Relaxed surfaces of AgSn2As3 (Cc)

Miller indices refer to the conventional cell with roughly a = 7.5 Å, b = 13.0 Å, c = 7.5 Å, beta = 109.2°. A slab's termination, or an adsorbate's site, needn't be the most stable one. Unless it was free, the lattice is the bulk crystal's, which may come from another functional.

A (021) slab (6 Ag, 18 As and 12 Sn atoms), relaxed in r2SCAN+rVV10 with the first 14 atoms held:
36
Lattice="7.3395 0 0 1.2783 9.4739 0 0 0 28.3809" pbc="T T F"
Ag 7.337 0.723 11.739
As 3.602 4.082 11.921
Sn 6.136 4.682 12.48
As 2.351 8.062 12.649
Sn 4.778 8.693 13.248
As 7.216 2.556 13.484
Sn 2.304 3.205 14.063
As 6.076 6.63 14.297
Sn 1.271 7.236 14.849
As 3.72 1.181 15.031
Ag 6.141 1.824 15.685
As 2.524 5.143 15.872
Ag 4.945 5.847 16.46
As 8.55 9.206 16.642
As 7.148 9.184 7.591
As 5.102 2.032 7.889
Sn 7.386 3.621 8.108
As 3.463 6.9 8.539
Sn 2.126 9.046 8.813
Sn 5.83 7.61 9.388
As 1.276 1.891 9.801
Sn 3.868 2.044 10.218
As 7.237 5.47 10.184
Ag 2.373 6.181 10.827
As 6.221 9.399 11.27
Sn 2.469 0.301 17.158
As 6.146 3.771 17.336
Sn 1.222 4.442 18.066
As 4.993 7.745 18.134
As 2.596 2.31 18.908
Sn 7.434 8.248 18.885
Sn 5.209 2.463 19.29
Ag 3.177 7.034 19.627
As 0.957 6.072 20.1
Ag 0.873 1.225 20.303
As 5.909 0.541 20.857

A (010) slab (4 Ag, 12 As and 8 Sn atoms), relaxed in r2SCAN+rVV10:
24
Lattice="7.3395 0 0 -2.3915 6.9678 0 0 0 25.1722" pbc="T T F"
As 3.534 2.599 7.082
As -1.286 6.082 7.101
Sn 3.365 0.135 7.757
Ag 5.738 3.652 7.774
As 0.01 2.519 9.388
Sn 2.576 3.265 9.405
As 2.545 5.931 9.423
Sn -2.306 6.829 9.361
Ag 3.698 0.027 11.372
As -1.058 5.957 11.531
Sn 6.065 3.298 11.564
As 3.595 2.528 11.682
As 2.4 6.012 13.49
As 0.138 2.473 13.641
Sn 4.869 6.782 13.608
Ag 2.502 3.511 13.8
As 3.741 2.447 15.749
Sn -1.11 3.345 15.811
As -1.185 6.003 15.784
Sn 1.38 6.749 15.768
Ag 6.934 0.168 17.399
Sn 2.17 3.619 17.415
As -0.09 2.599 18.071
As 2.338 6.083 18.09

A (021) slab (6 Ag, 18 As and 12 Sn atoms), relaxed in r2SCAN+rVV10 with the first 12 atoms held:
36
Lattice="7.3395 0 0 1.2783 9.4739 0 0 0 27.9755" pbc="T T F"
Ag 4.945 5.847 11.921
As 8.55 9.206 12.103
Sn 2.467 0.332 12.662
As 6.021 3.713 12.831
Sn 1.108 4.343 13.43
As 4.825 7.681 13.666
Sn 7.252 8.33 14.245
As 2.406 2.281 14.479
Sn 4.941 2.887 15.032
As 1.329 6.305 15.213
Ag 3.749 6.949 15.868
As 6.194 0.793 16.054
As 3.296 5.083 7.583
Ag 8.165 9.463 8.072
Sn 5.923 4.827 8.169
As 2.793 7.525 8.193
Sn 5.272 8.824 8.468
As 7.08 2.495 8.774
Sn 2.179 3.317 9.421
As 6.239 6.764 9.935
As 3.6 1.224 10.393
Sn 1.465 7.159 10.452
Ag 6.07 1.824 11.083
As 2.568 5.012 11.411
Ag 1.141 1.845 16.73
As 4.946 4.841 16.702
As 3.524 9.058 17.341
Sn 7.406 5.487 17.375
Sn 4.657 0.005 18.152
As 1.528 3.655 18.473
Sn 4.102 3.977 19.028
Sn 2.717 7.341 19.057
As 6.852 7.211 19.324
Ag 7.013 2.461 19.566
As 4.743 1.7 20.164
As 4.781 6.251 20.341

A (021) slab (6 Ag, 18 As and 12 Sn atoms), relaxed in r2SCAN+rVV10 with the first 12 atoms held:
36
Lattice="7.3395 0 0 1.2783 9.4739 0 0 0 27.9755" pbc="T T F"
Ag 4.945 5.847 11.921
As 8.55 9.206 12.103
Sn 2.467 0.332 12.662
As 6.021 3.713 12.831
Sn 1.108 4.343 13.43
As 4.825 7.681 13.666
Sn 7.252 8.33 14.245
As 2.406 2.281 14.479
Sn 4.941 2.887 15.032
As 1.329 6.305 15.213
Ag 3.749 6.949 15.868
As 6.194 0.793 16.054
As 3.285 5.083 7.58
Ag 6.975 0.04 8.057
Sn 5.951 4.852 8.082
As 2.807 7.529 8.195
Sn 5.293 8.82 8.46
As 7.051 2.516 8.85
Sn 2.17 3.323 9.423
As 6.235 6.75 9.924
As 3.582 1.216 10.388
Sn 1.454 7.158 10.441
Ag 6.019 1.795 11.135
As 2.566 5.019 11.415
Ag 1.134 1.849 16.722
As 4.937 4.836 16.706
As 3.554 9.086 17.316
Sn 7.405 5.49 17.383
Sn 5.955 9.471 18.165
As 1.524 3.646 18.471
Sn 2.698 7.287 18.92
Sn 4.101 3.959 19.035
As 6.819 7.187 19.342
Ag 7.014 2.469 19.589
As 4.747 1.69 20.178
As 4.719 6.251 20.331

A (11-1) slab (4 Ag, 12 As and 8 Sn atoms), relaxed in r2SCAN+rVV10 with the first 8 atoms held:
24
Lattice="7.394 0 0 2.4558 8.1855 0 0 0 24.0274" pbc="T T F"
Sn 9.026 6.398 10.8
Ag 7.738 2.15 10.891
As 5.368 3.023 11.293
As 6.513 7.004 11.404
Sn 4.151 1.181 12.624
Ag 5.272 5.133 12.692
As 1.624 1.841 13.09
As 2.87 5.928 13.099
As 3.698 1.237 7.431
Sn 8.068 5.516 7.411
As 5.386 5.235 7.592
Ag 5.917 0.182 7.91
Sn 4.105 3.342 9.037
Sn 5.353 7.457 9.014
As 0.437 0.031 9.493
As 1.561 4.08 9.556
Sn 1.55 4.049 14.532
Sn 0.628 0.021 14.654
As 5.406 0.538 14.893
As 6.49 4.974 15.067
Sn 5.054 2.969 15.727
Ag 5.909 7.33 15.921
As 2.618 3.005 16.79
As 1.758 0.723 16.981

A (001) slab (4 Ag, 12 As and 8 Sn atoms), relaxed in r2SCAN+rVV10 with the first 12 atoms held:
24
Lattice="7.3395 0 0 -3.6698 6.4191 0 0 0 25.8049" pbc="T T F"
As -0.123 1.037 10.684
As 3.602 3.22 10.747
As 0.05 5.386 10.721
Sn 2.304 1.051 11.553
Sn -1.203 3.215 11.567
Ag 2.471 5.341 11.637
As 2.524 1.033 14.205
As -1.264 3.199 14.231
As 2.351 5.382 14.168
Sn -2.562 5.368 15.037
Ag 4.945 1.078 15.121
Sn 1.271 3.204 15.051
As 4.218 0.265 6.938
As 4.44 4.406 6.984
Ag 2.959 6.342 7.695
Sn 3.324 2.372 8.206
Sn -0.599 4.692 8.205
As 0.536 2.136 8.386
As 5.313 0.892 17.704
As 1.391 2.98 17.68
As -2.265 5.291 17.65
Ag 0.248 5.239 17.91
Sn 3.959 2.975 18.085
Sn 0.277 0.917 19.046

A (13-1) slab (6 Ag, 18 As and 12 Sn atoms), relaxed in r2SCAN+rVV10 with the first 12 atoms held:
36
Lattice="8.546 0 0 2.1717 11.0353 0 0 0 22.324" pbc="T T F"
As 1.983 0.665 10.734
As 8.535 4.205 10.748
As 4.132 4.306 10.681
As 2.09 8.003 10.721
As 6.363 7.99 10.704
As 6.387 0.57 10.808
Ag 2.138 3.058 11.624
Sn 6.246 3.114 11.55
Sn 4.227 6.705 11.643
Sn 8.499 6.698 11.634
Ag 2.161 10.405 11.61
Sn 6.269 10.493 11.581
As 9.497 5.392 6.844
As 3.282 8.98 6.913
As 3.635 1.412 6.965
As 7.919 1.56 7.19
Ag 2.844 3.807 7.512
Ag 4.967 7.47 8.107
Sn 1.557 0.251 8.153
Sn 7.72 4.044 8.238
Sn 9.937 7.652 8.171
Sn 5.712 0.395 8.259
As 7.382 8.674 8.32
As 5.049 4.871 8.423
As 6.39 2.934 14.188
As 2.385 3.14 14.177
As 8.516 6.753 14.236
As 2.322 10.257 14.2
As 6.331 10.397 14.182
As 4.249 6.813 14.26
Sn 8.74 1.749 14.424
Ag 8.573 9.279 14.399
Ag 6.364 5.44 14.47
Sn 2.095 5.59 15.313
Sn 4.326 1.677 15.519
Sn 4.372 9.183 15.572
